Relaxed structures from a DFT study of interstitial H in amorphous Ga-Zn oxide (Ga:Zn = 1:5)

They can include metastable forms and reference structures, such as a clean host or a free molecule. Learned potentials proposed many of the starting structures, and made any amorphous part.

A periodic cell (Ga12HO78Zn60, charge -1), relaxed in HSE06:
151
Lattice="12.244 0 0 0 12.244 0 0 0 12.244" pbc="T T T"
O 7.561 10.272 0
Ga 0.998 3.465 0.197
O 5.009 12.181 0.212
O 10.244 9.815 0.26
Zn 7.691 2.472 0.351
Ga 3.729 8.298 0.381
Zn 5.679 10.334 0.353
O 0.925 5.253 0.554
Ga 8.691 8.988 0.692
O 11.765 0.415 0.858
O 9.494 2.481 0.989
Zn 2.81 5.663 1.056
O 2.361 0.293 1.226
Zn 5.915 4.403 1.166
Zn 11.539 6.202 1.231
O 9.714 5.628 1.456
O 5.121 8.936 1.619
Zn 10.974 11.081 1.553
O 0.334 9.954 1.686
Zn 2.207 10.527 1.692
H 3.048 0.67 1.836
O 0.645 2.801 1.834
O 4.127 4.564 1.796
O 2.808 7.446 1.836
Ga 0.772 0.998 1.977
Zn 5.216 0.994 2.004
O 6.548 2.627 1.995
O 9.251 11.966 1.993
Ga 9.498 1.51 2.517
O 6.496 6.019 2.459
O 8.2 9.037 2.521
Zn 6.5 7.939 2.662
Zn 3.657 2.838 2.826
Zn 8.421 5.655 2.841
O 5.961 11.6 2.895
O 12.194 6.83 2.967
Zn 7.834 11.053 2.962
Zn 12.138 8.799 3.078
Zn 4.861 9.987 3.258
Zn 4.908 5.367 3.45
Zn 1.973 7.13 3.49
O 3.068 10.59 3.456
O 0.938 0.316 3.637
O 10.858 2.098 3.62
Zn 0.213 3.516 3.607
O 8.227 1.621 3.874
Ga 6.842 2.908 3.916
O 2.122 3.639 3.963
O 5.104 3.552 4.209
O 8.025 4.312 4.317
Zn 10.84 6.394 4.301
Zn 2.648 0.143 4.441
O 8.909 6.791 4.407
O 5.924 8.694 4.446
Zn 9.056 8.721 4.366
O 10.882 9.232 4.459
O 3.494 6.23 4.571
O 11.247 4.538 4.749
O 1.204 8.472 4.709
O 4.333 0.932 4.781
Zn 11.801 0.875 4.803
Zn 9.701 3.341 4.758
O 7.816 11.29 4.934
Zn 5.93 12.056 4.856
Zn 2.47 9.813 5.138
Ga 2.702 4.71 5.275
Zn 8.847 0.621 5.508
Zn 7.698 5.748 5.649
Zn 4.786 7.529 5.571
O 6.562 2.317 5.942
Ga 12.018 8.642 5.855
Zn 6.943 9.721 5.89
Ga 4.712 2.256 5.98
O 10.617 12.214 6.009
O 2.109 11.457 6.214
O 0.403 1.872 6.279
O 11.284 6.98 6.259
O 3.645 8.864 6.323
O 8.724 9.081 6.439
O 9.372 2.455 6.462
O 3.672 3.69 6.538
O 5.907 6.201 6.519
O 5.594 10.959 6.53
O 1.412 4.97 6.62
Zn 11.679 5.001 6.601
Zn 9.951 10.624 6.842
Zn 0.395 11.922 7.045
Zn 1.698 2.963 7.081
O 11.848 9.963 7.119
Zn 9.679 7.502 7.231
Zn 3.762 11.3 7.212
Ga 7.744 2.505 7.346
O 8.496 6.023 7.442
O 4.465 1.026 7.513
Zn 11.054 2.034 7.451
Zn 4.623 5.136 7.586
O 7.872 0.777 7.925
Zn 6.155 12.239 7.877
Ga 2.957 8.506 7.958
O 10.989 3.998 8.12
O 1.21 7.976 8.095
Zn 1.685 6.106 8.175
Zn 6.845 6.803 8.221
O 3.616 6.804 8.333
O 11.922 0.602 8.638
O 7.553 3.609 8.748
Zn 9.153 4.709 8.748
O 9.548 10.947 8.786
O 2.078 2.601 8.869
Zn 11.998 8.968 8.856
O 3.45 10.035 8.891
O 6.886 8.647 8.983
Zn 8.592 9.38 8.987
O 10.201 8.149 9.052
Zn 3.702 1.544 9.171
O 4.404 4.453 9.373
Zn 8.654 0.359 9.585
Zn 5.305 9.742 9.603
O 6.034 11.506 9.66
O 1.152 5.263 9.822
Zn 11.188 11.441 9.838
Zn 0.91 1.427 9.893
Zn 11.656 4.34 9.931
O 6.314 6.146 9.969
Zn 6.157 3.925 10.135
Zn 2.698 3.975 10.096
Zn 4.393 6.349 10.126
O 0.319 10.149 10.327
O 2.493 0.347 10.388
O 5.023 2.046 10.528
O 9.943 5.241 10.481
Zn 2.3 10.67 10.52
Zn 10.205 7.195 10.727
O 10.049 0.295 10.924
Zn 6.809 7.758 10.914
Ga 5.919 0.525 10.962
O 12.118 2.784 11.086
Zn 1.232 6.562 11.258
O 5.153 8.741 11.288
O 7.626 0.976 11.369
O 3.183 6.759 11.559
O 2.649 3.093 11.815
O 11.837 7.411 11.8
O 8.485 7.497 11.839
Zn 3.39 1.274 11.916
O 7.107 4.226 11.908
Zn 10.778 1.705 12.025
Zn 8.745 5.294 12.078
Zn 12.153 9.316 12.076
O 2.633 9.735 12.209
Zn 8.775 11.765 12.213

A periodic cell (Ga12HO78Zn60, charge -1), relaxed in r2SCAN:
151
Lattice="12.244 0 0 0 12.244 0 0 0 12.244" pbc="T T T"
O 2.693 9.765 0.03
Zn 8.861 11.705 0.013
O 7.595 10.257 0.118
O 4.988 12.084 0.158
Ga 0.911 3.558 0.253
O 10.264 9.928 0.293
Zn 5.712 10.285 0.342
Zn 7.718 2.395 0.421
Ga 3.801 8.297 0.35
O 0.05 0.346 0.722
O 0.868 5.341 0.66
Zn 5.42 3.739 0.806
Ga 8.763 8.987 0.762
O 9.541 2.397 1.028
Zn 2.748 5.77 1.146
Zn 11.444 6.237 1.307
O 9.654 5.569 1.485
Zn 11.207 11.212 1.536
O 5.153 8.902 1.639
O 4.025 4.574 1.823
O 0.293 9.798 1.775
Zn 5.228 0.738 1.913
O 3.077 1.321 1.85
O 0.549 2.804 1.86
O 2.678 7.642 1.874
Zn 2.206 9.859 1.904
Ga 1.191 1.066 1.96
O 6.385 2.372 2.049
O 9.448 11.945 2.069
Ga 9.524 1.496 2.598
O 6.512 6.122 2.601
O 8.301 9.049 2.608
Zn 6.588 7.988 2.732
Zn 3.45 2.956 2.923
Zn 8.369 5.639 2.875
O 6.022 11.524 2.934
O 12.132 6.827 3.048
Zn 7.944 11.049 2.996
Zn 12.002 8.813 3.271
Zn 4.919 9.939 3.311
Zn 4.988 5.343 3.389
Zn 1.893 7.076 3.536
O 3.097 10.467 3.488
O 0.971 0.247 3.57
Zn 0.101 3.505 3.632
O 10.841 2.096 3.73
O 8.2 1.573 3.884
Ga 6.763 2.822 3.915
O 1.999 3.657 4.047
O 5.003 3.505 4.16
O 7.93 4.255 4.337
Zn 2.666 0.031 4.404
Zn 10.805 6.404 4.416
O 3.484 6.216 4.534
O 8.878 6.769 4.474
O 5.958 8.707 4.526
Zn 9.054 8.707 4.5
O 4.319 0.938 4.597
O 10.886 9.18 4.739
Zn 11.868 0.814 4.779
Zn 9.632 3.349 4.812
O 11.18 4.532 4.814
O 1.207 8.419 4.795
Zn 5.969 12.08 4.883
O 7.86 11.266 4.964
Zn 2.51 9.726 5.197
Ga 2.682 4.741 5.315
Zn 8.875 0.593 5.527
Zn 4.805 7.482 5.564
Zn 7.649 5.715 5.672
Ga 4.619 2.193 5.931
O 6.487 2.185 5.899
Zn 6.936 9.753 5.98
O 10.657 12.229 6.04
Ga 12.156 8.552 6.116
O 2.113 11.4 6.191
O 0.417 1.815 6.291
O 11.28 6.916 6.375
O 3.721 8.837 6.39
O 9.326 2.398 6.478
O 3.65 3.671 6.544
O 5.856 6.147 6.567
O 8.697 9.104 6.57
O 5.606 11.033 6.559
Zn 11.642 4.944 6.67
O 1.386 4.962 6.661
Zn 9.998 10.618 6.854
Zn 1.689 2.93 7.084
Zn 0.441 11.926 7.082
O 11.867 10.014 7.233
Zn 3.752 11.261 7.222
Ga 7.674 2.454 7.332
Zn 9.672 7.505 7.298
O 4.292 0.991 7.433
O 8.481 6.034 7.443
Zn 11.036 1.961 7.453
Zn 4.601 5.096 7.653
O 1.148 8.023 7.904
Zn 6.044 0.096 7.994
O 7.825 0.77 8.012
Ga 2.952 8.506 8.002
O 10.941 3.925 8.156
Zn 1.606 6.138 8.182
Zn 6.833 6.741 8.266
O 3.53 6.799 8.449
O 7.459 3.707 8.601
O 11.977 0.601 8.691
Zn 9.111 4.687 8.732
O 9.568 10.971 8.835
O 2.035 2.619 8.897
Zn 12.004 8.994 8.946
Zn 8.555 9.425 8.947
O 3.412 10.047 8.944
O 6.892 8.592 9.013
O 10.214 8.167 9.102
Zn 3.68 1.622 9.173
O 4.354 4.432 9.434
Zn 5.295 9.685 9.588
Zn 8.66 0.352 9.662
O 6.085 11.399 9.69
O 1.026 5.349 9.839
O 5.403 1.914 9.934
Zn 11.222 11.442 9.87
Zn 0.903 1.459 9.998
Zn 11.56 4.334 9.971
O 6.317 6.098 10.028
Zn 6.168 3.81 10.099
Zn 2.579 4.073 10.064
Zn 4.4 6.307 10.207
O 0.376 10.152 10.396
O 9.835 5.216 10.5
O 2.544 0.476 10.589
Zn 10.152 7.155 10.736
Zn 2.332 10.78 10.651
Ga 5.923 0.491 10.941
Zn 6.861 7.722 10.941
O 10.121 0.302 10.997
O 12.071 2.829 11.135
Zn 1.175 6.591 11.323
O 5.18 8.687 11.282
O 7.637 0.883 11.456
O 3.152 6.755 11.623
O 2.549 3.272 11.801
O 11.758 7.413 11.847
O 7.047 4.094 11.944
O 8.506 7.493 11.913
Zn 3.403 1.497 12.079
Zn 8.625 5.245 12.129
Zn 12.103 9.307 12.104
Zn 10.934 1.604 12.171
H 4.878 2.396 12.241

A periodic cell (Ga12HO78Zn60, charge -1), relaxed in HSE06:
151
Lattice="12.244 0 0 0 12.244 0 0 0 12.244" pbc="T T T"
H 4.899 2.356 0.03
O 2.7 9.763 0.029
Zn 8.857 11.714 0.03
O 7.596 10.261 0.121
Ga 0.917 3.555 0.249
O 4.992 12.077 0.162
Ga 3.8 8.297 0.349
O 10.26 9.928 0.312
Zn 5.714 10.277 0.335
Zn 7.716 2.397 0.413
O 0.044 0.36 0.736
O 0.873 5.334 0.652
Zn 5.426 3.732 0.817
Ga 8.757 8.995 0.762
O 9.534 2.389 1.026
Zn 2.759 5.768 1.127
Zn 11.445 6.228 1.302
O 9.65 5.565 1.483
Zn 11.208 11.218 1.538
O 5.146 8.905 1.637
O 4.025 4.571 1.821
O 0.292 9.801 1.774
Zn 5.247 0.742 1.9
O 3.062 1.322 1.857
O 0.548 2.816 1.855
O 2.687 7.632 1.873
Zn 2.204 9.86 1.897
Ga 1.182 1.081 1.969
O 6.399 2.375 2.059
O 9.444 11.953 2.075
Ga 9.521 1.501 2.596
O 6.51 6.128 2.619
O 8.293 9.047 2.604
Zn 6.573 7.993 2.736
Zn 3.448 2.957 2.927
Zn 8.365 5.641 2.88
O 6.02 11.533 2.946
O 12.135 6.817 3.044
Zn 7.941 11.047 3
Zn 12.011 8.794 3.257
Zn 4.915 9.949 3.302
Zn 4.982 5.335 3.385
Zn 1.903 7.08 3.536
O 3.091 10.462 3.489
O 0.968 0.261 3.571
Zn 0.098 3.518 3.626
O 10.836 2.102 3.722
O 8.207 1.584 3.886
Ga 6.767 2.828 3.92
O 1.997 3.662 4.051
O 5.01 3.502 4.16
O 7.931 4.255 4.346
Zn 2.663 0.023 4.4
Zn 10.812 6.402 4.42
O 3.482 6.209 4.541
O 8.886 6.766 4.473
O 5.951 8.715 4.526
Zn 9.053 8.701 4.494
O 4.31 0.943 4.61
O 10.885 9.16 4.719
Zn 11.87 0.839 4.78
Zn 9.63 3.343 4.816
O 11.176 4.53 4.816
O 1.204 8.417 4.793
Zn 5.976 12.096 4.887
O 7.868 11.27 4.965
Zn 2.498 9.729 5.197
Ga 2.688 4.734 5.316
Zn 8.894 0.595 5.512
Zn 4.799 7.49 5.568
Zn 7.649 5.724 5.673
Ga 4.623 2.187 5.938
O 6.488 2.178 5.902
Zn 6.935 9.763 5.969
O 10.669 12.215 6.028
Ga 12.141 8.555 6.093
O 2.109 11.399 6.192
O 0.418 1.819 6.3
O 11.289 6.918 6.376
O 3.712 8.845 6.389
O 9.327 2.388 6.482
O 3.658 3.667 6.537
O 5.856 6.159 6.57
O 8.696 9.102 6.564
O 5.608 11.039 6.554
Zn 11.656 4.943 6.662
O 1.399 4.958 6.664
Zn 9.996 10.617 6.861
Zn 1.696 2.933 7.089
Zn 0.426 11.921 7.076
O 11.862 9.998 7.223
Zn 3.752 11.26 7.214
Ga 7.678 2.447 7.33
Zn 9.676 7.502 7.29
O 4.298 0.987 7.438
O 8.482 6.038 7.445
Zn 11.043 1.966 7.458
Zn 4.599 5.098 7.649
O 1.157 8.025 7.916
Zn 6.05 0.087 7.992
O 7.818 0.779 8.029
Ga 2.95 8.51 7.998
O 10.944 3.929 8.152
Zn 1.617 6.145 8.182
Zn 6.836 6.752 8.263
O 3.536 6.808 8.438
O 7.464 3.7 8.592
O 11.979 0.599 8.695
Zn 9.112 4.686 8.727
O 9.56 10.973 8.835
O 2.043 2.613 8.897
Zn 12.006 8.989 8.936
Zn 8.573 9.41 8.948
O 3.414 10.042 8.941
O 6.896 8.601 9.014
O 10.213 8.162 9.101
Zn 3.675 1.594 9.177
O 4.353 4.448 9.434
Zn 5.298 9.69 9.594
Zn 8.646 0.344 9.675
O 6.064 11.412 9.697
O 1.033 5.345 9.833
Zn 11.21 11.449 9.868
Zn 0.91 1.461 9.994
O 5.377 1.925 9.967
Zn 11.564 4.334 9.965
O 6.319 6.106 10.021
Zn 6.167 3.811 10.089
Zn 2.585 4.062 10.065
Zn 4.402 6.318 10.194
O 0.361 10.149 10.393
O 9.839 5.218 10.495
O 2.54 0.467 10.592
Zn 2.321 10.771 10.648
Zn 10.149 7.154 10.741
Ga 5.914 0.498 10.949
Zn 6.86 7.723 10.935
O 10.114 0.3 11.006
O 12.076 2.832 11.136
Zn 1.176 6.577 11.32
O 5.181 8.685 11.285
O 7.629 0.878 11.456
O 3.158 6.761 11.62
O 2.55 3.263 11.801
O 11.762 7.41 11.843
O 7.043 4.094 11.942
O 8.507 7.508 11.912
Zn 3.391 1.486 12.092
Zn 8.633 5.236 12.123
Zn 12.087 9.304 12.105
Zn 10.933 1.608 12.168

A periodic cell (Ga12HO78Zn60, charge -1), relaxed in r2SCAN:
151
Lattice="12.244 0 0 0 12.244 0 0 0 12.244" pbc="T T T"
O 2.67 9.793 0.048
O 7.602 10.261 0.003
Zn 8.899 11.705 -0.001
O 4.995 12.068 0.225
Ga 0.94 3.626 0.308
Ga 3.797 8.342 0.337
O 10.25 9.969 0.268
Zn 7.659 2.366 0.409
Zn 5.751 10.289 0.413
Ga 8.758 9.001 0.713
O 0.006 0.343 0.802
O 0.854 5.405 0.809
O 9.496 2.354 1.006
Zn 2.801 5.811 1.141
Zn 5.798 4.341 1.185
O 9.659 5.476 1.448
Zn 11.356 6.439 1.423
O 5.192 8.855 1.638
Zn 11.214 11.152 1.641
O 3.13 1.339 1.765
O 0.251 9.7 1.757
O 0.626 2.835 1.916
O 4.032 4.612 1.911
O 2.731 7.684 1.876
Zn 2.14 9.859 1.944
Zn 5.181 0.732 1.961
Ga 1.226 1.08 1.952
O 6.305 2.438 1.961
O 9.427 11.912 2.07
O 6.472 5.944 2.45
O 8.224 9.015 2.535
Ga 9.523 1.465 2.579
Zn 6.576 7.868 2.696
Zn 8.402 5.576 2.848
Zn 3.477 2.941 2.909
H 1.178 5.316 2.923
O 6.009 11.488 2.919
Zn 11.79 8.38 2.959
Zn 7.935 11.019 3.011
Zn 4.91 9.883 3.312
O 3.109 10.473 3.496
O 1.004 0.239 3.556
Zn 5 5.327 3.577
O 10.817 2.043 3.746
Zn 2.338 7.297 3.694
O 8.158 1.542 3.834
Zn 0.169 3.351 3.787
O 1.209 5.677 3.823
Ga 6.769 2.792 3.9
Zn 10.889 6.355 4.106
O 5.04 3.446 4.164
O 2.091 3.189 4.272
O 7.916 4.239 4.309
Zn 2.68 0.072 4.425
O 8.837 6.735 4.408
Zn 9.076 8.645 4.393
O 10.825 9.382 4.378
O 5.974 8.633 4.498
O 4.355 0.917 4.643
O 1.119 8.51 4.577
O 3.675 6.184 4.714
Zn 11.865 0.735 4.764
Zn 9.617 3.345 4.801
O 11.129 4.536 4.756
Zn 5.936 12.031 4.875
O 7.814 11.292 4.978
Ga 2.464 4.769 5.153
Zn 2.389 9.792 5.204
Zn 8.856 0.616 5.512
Zn 7.678 5.722 5.67
Zn 4.853 7.53 5.712
Ga 11.937 8.719 5.736
O 6.493 2.226 5.933
Ga 4.616 2.261 5.913
Zn 6.969 9.71 5.93
O 10.619 12.221 6.027
O 11.249 7.023 6.129
O 2.11 11.458 6.221
O 0.384 1.81 6.277
O 3.576 8.809 6.357
O 9.301 2.419 6.48
O 3.61 3.714 6.492
O 8.742 9.086 6.487
O 5.565 10.931 6.536
Zn 11.619 5.061 6.585
O 5.929 6.155 6.608
O 1.338 4.955 6.665
Zn 9.957 10.643 6.881
Zn 1.729 2.922 7.024
O 11.866 9.967 7.098
Zn 0.411 11.963 7.077
Zn 9.7 7.478 7.224
Zn 3.736 11.27 7.268
Zn 11.038 2.033 7.43
Ga 7.66 2.47 7.36
O 4.385 1.024 7.492
O 8.511 6.005 7.454
Zn 4.54 5.094 7.563
Zn 6.11 0.002 7.869
O 7.824 0.771 8.02
Ga 2.919 8.487 8.03
O 10.964 3.992 8.11
Zn 1.637 6.071 8.216
O 1.186 7.94 8.203
Zn 6.855 6.727 8.296
O 3.599 6.781 8.388
O 11.927 0.623 8.675
O 7.471 3.618 8.741
Zn 9.123 4.651 8.726
O 9.556 10.961 8.84
O 2.045 2.61 8.87
Zn 11.983 8.99 8.854
O 3.41 10.046 8.934
O 10.197 8.145 9.043
O 6.886 8.614 9.009
Zn 8.581 9.385 8.967
Zn 3.68 1.561 9.195
O 4.38 4.421 9.386
Zn 5.288 9.714 9.594
O 5.909 11.509 9.639
Zn 8.683 0.389 9.658
Zn 11.606 4.32 9.943
O 1.082 5.296 9.907
Zn 11.217 11.455 9.878
Zn 0.878 1.476 9.962
Zn 2.634 4.016 10.085
O 6.309 6.116 10.066
Zn 6.125 3.924 10.178
Zn 4.371 6.313 10.168
O 0.34 10.154 10.349
O 9.87 5.202 10.47
O 2.468 0.447 10.56
O 4.957 2.021 10.644
Zn 2.293 10.756 10.64
Zn 10.165 7.149 10.693
O 10.128 0.346 10.985
Ga 5.885 0.47 10.993
Zn 6.851 7.758 10.953
O 12.117 2.855 11.183
O 5.178 8.729 11.281
O 7.616 0.893 11.388
Zn 1.154 6.58 11.359
O 3.155 6.776 11.621
O 11.732 7.412 11.838
O 2.607 3.332 11.881
O 8.522 7.493 11.879
Zn 3.395 1.512 11.992
O 7.049 4.128 11.982
Zn 8.704 5.207 12.071
Zn 12.082 9.324 12.064
Zn 10.962 1.615 12.191

A periodic cell (Ga12HO78Zn60, charge -1), relaxed in HSE06:
151
Lattice="12.244 0 0 0 12.244 0 0 0 12.244" pbc="T T T"
O 2.688 9.792 0.047
O 7.603 10.269 0.016
Zn 8.895 11.713 0.015
O 5.005 12.071 0.232
Ga 0.942 3.623 0.303
Ga 3.8 8.34 0.336
O 10.245 9.968 0.288
Zn 7.655 2.365 0.405
Zn 5.748 10.285 0.406
Ga 8.752 9.009 0.719
O 0.006 0.365 0.811
O 0.863 5.4 0.799
O 9.489 2.348 1.005
Zn 2.809 5.811 1.132
Zn 5.809 4.333 1.199
Zn 11.35 6.424 1.405
O 9.649 5.467 1.451
O 5.188 8.857 1.637
Zn 11.222 11.167 1.632
O 0.256 9.711 1.748
O 3.126 1.341 1.763
O 0.636 2.848 1.914
O 4.032 4.606 1.906
O 2.743 7.679 1.879
Zn 2.144 9.851 1.936
Zn 5.181 0.729 1.966
Ga 1.226 1.095 1.96
O 6.312 2.439 1.97
O 9.426 11.922 2.075
O 6.468 5.945 2.457
O 8.218 9.015 2.536
Ga 9.523 1.471 2.578
Zn 6.564 7.873 2.7
Zn 3.474 2.941 2.913
H 1.185 5.314 2.902
Zn 8.393 5.578 2.855
O 6.006 11.492 2.934
Zn 11.794 8.4 2.957
Zn 7.932 11.023 3.012
Zn 4.909 9.888 3.307
O 3.105 10.46 3.501
O 1.006 0.251 3.553
Zn 4.989 5.317 3.57
O 10.817 2.054 3.734
Zn 2.317 7.284 3.689
O 8.167 1.555 3.836
Zn 0.169 3.383 3.772
O 1.207 5.656 3.805
Ga 6.775 2.796 3.906
Zn 10.871 6.355 4.123
O 5.048 3.444 4.164
O 2.091 3.194 4.276
O 7.916 4.239 4.32
Zn 2.679 0.058 4.425
O 8.832 6.735 4.411
Zn 9.072 8.643 4.39
O 10.821 9.371 4.384
O 5.969 8.634 4.502
O 4.348 0.922 4.644
O 1.116 8.502 4.587
O 3.667 6.18 4.708
Zn 11.874 0.768 4.761
Zn 9.617 3.337 4.804
O 11.122 4.535 4.763
Zn 5.943 12.048 4.882
O 7.824 11.296 4.976
Ga 2.468 4.767 5.152
Zn 2.384 9.785 5.207
Zn 8.876 0.614 5.5
Zn 7.677 5.725 5.678
Zn 4.842 7.527 5.705
Ga 11.931 8.711 5.734
O 6.492 2.215 5.934
Ga 4.618 2.256 5.912
Zn 6.967 9.723 5.922
O 10.636 12.21 6.014
O 11.25 7.023 6.141
O 2.106 11.45 6.221
O 0.39 1.808 6.289
O 3.574 8.809 6.361
O 9.302 2.407 6.484
O 3.619 3.71 6.486
O 8.737 9.087 6.488
O 5.569 10.942 6.534
Zn 11.631 5.055 6.58
O 5.925 6.161 6.61
O 1.349 4.957 6.663
Zn 9.964 10.64 6.879
Zn 1.739 2.924 7.025
O 11.865 9.953 7.096
Zn 0.4 11.96 7.073
Zn 9.698 7.482 7.224
Zn 3.736 11.264 7.259
Zn 11.046 2.033 7.434
Ga 7.661 2.46 7.356
O 4.38 1.021 7.49
O 8.509 6.012 7.457
Zn 4.54 5.09 7.564
Zn 6.102 0.005 7.879
O 7.812 0.778 8.034
Ga 2.92 8.487 8.03
O 10.965 3.992 8.109
Zn 1.647 6.076 8.217
O 1.197 7.94 8.219
Zn 6.854 6.74 8.291
O 3.602 6.785 8.384
O 11.93 0.623 8.68
O 7.475 3.618 8.723
Zn 9.125 4.653 8.719
O 9.55 10.966 8.835
O 2.054 2.606 8.869
Zn 11.986 8.985 8.852
O 3.414 10.037 8.931
O 10.197 8.142 9.046
O 6.891 8.619 9.013
Zn 8.593 9.378 8.962
Zn 3.678 1.545 9.197
O 4.382 4.432 9.392
Zn 5.291 9.716 9.6
O 5.897 11.513 9.647
Zn 8.67 0.38 9.667
Zn 11.606 4.323 9.94
O 1.088 5.291 9.901
Zn 11.204 11.461 9.873
Zn 0.885 1.479 9.957
Zn 2.639 4.005 10.086
O 6.312 6.12 10.059
Zn 6.137 3.939 10.165
Zn 4.375 6.32 10.16
O 0.324 10.153 10.35
O 9.869 5.203 10.466
O 2.462 0.438 10.56
O 4.949 2.011 10.643
Zn 2.279 10.748 10.64
Zn 10.158 7.149 10.698
Zn 6.855 7.757 10.946
O 10.12 0.342 10.993
Ga 5.88 0.471 10.998
O 12.116 2.861 11.184
O 5.183 8.726 11.286
O 7.607 0.891 11.389
Zn 1.159 6.567 11.356
O 3.165 6.777 11.623
O 11.738 7.407 11.828
O 2.6 3.323 11.878
O 8.523 7.509 11.882
Zn 3.391 1.504 11.989
O 7.048 4.126 11.98
Zn 8.712 5.19 12.069
Zn 12.062 9.317 12.065
Zn 10.957 1.619 12.184
